Relaxed crystal structures

Cs5Zr2I2F11 (I4/mmm), relaxed in r2SCAN:
{"group": "I4/mmm", "cell": {"a": 6.407, "c": 27.931}, "sites": [["Cs", "2b", 0, 0, 0.5], ["Cs", "8g", 0, 0.5, 0.1603], ["Zr", "4e", 0, 0, 0.0749], ["F", "2a", 0, 0, 0], ["F", "4e", 0, 0, 0.1458], ["F", "16m", 0.2213, 0.2213, 0.0756], ["I", "4e", 0, 0, 0.2683]]}

Cs5Zr2Br2F11 (I4/mmm), relaxed in r2SCAN:
{"group": "I4/mmm", "cell": {"a": 6.273, "c": 27.284}, "sites": [["Cs", "2b", 0, 0, 0.5], ["Cs", "8g", 0, 0.5, 0.1663], ["Zr", "4e", 0, 0, 0.0767], ["F", "2a", 0, 0, 0], ["F", "4e", 0, 0, 0.1495], ["F", "16m", 0.2256, 0.2256, 0.0779], ["Br", "4e", 0, 0, 0.2705]]}

Cs5Zr2Br2F11 (C2/m), relaxed in r2SCAN:
{"group": "C2/m", "cell": {"a": 9.145, "b": 8.917, "c": 13.806, "beta": 103.64}, "sites": [["Cs", "2a", 0, 0, 0], ["Cs", "8j", 0.1272, 0.2358, 0.6688], ["Zr", "4i", 0.4533, 0, 0.8442], ["Br", "4i", 0.189, 0, 0.4509], ["F", "2b", 0, 0.5, 0], ["F", "4i", 0.2317, 0, 0.8389], ["F", "4i", 0.3269, 0, 0.1511], ["F", "4i", 0.4074, 0, 0.6961], ["F", "8j", 0.0497, 0.2754, 0.1571]]}

Fr5Zr2Br2F11 (C2/m), relaxed in r2SCAN:
{"group": "C2/m", "cell": {"a": 9.174, "b": 9.072, "c": 14.147, "beta": 104.62}, "sites": [["Fr", "2a", 0, 0, 0], ["Fr", "8j", 0.1163, 0.2393, 0.6681], ["Zr", "4i", 0.4459, 0, 0.8469], ["Br", "4i", 0.2015, 0, 0.4581], ["F", "2b", 0, 0.5, 0], ["F", "4i", 0.2253, 0, 0.8426], ["F", "4i", 0.3355, 0, 0.1507], ["F", "4i", 0.3944, 0, 0.7017], ["F", "8j", 0.0569, 0.2792, 0.1548]]}

Fr5Zr2Br2F11 (I4/mmm), relaxed in r2SCAN:
{"group": "I4/mmm", "cell": {"a": 6.372, "c": 27.629}, "sites": [["Fr", "2b", 0, 0, 0.5], ["Fr", "8g", 0, 0.5, 0.1669], ["Zr", "4e", 0, 0, 0.0759], ["F", "2a", 0, 0, 0], ["F", "4e", 0, 0, 0.1479], ["F", "16m", 0.2222, 0.2222, 0.0772], ["Br", "4e", 0, 0, 0.2677]]}
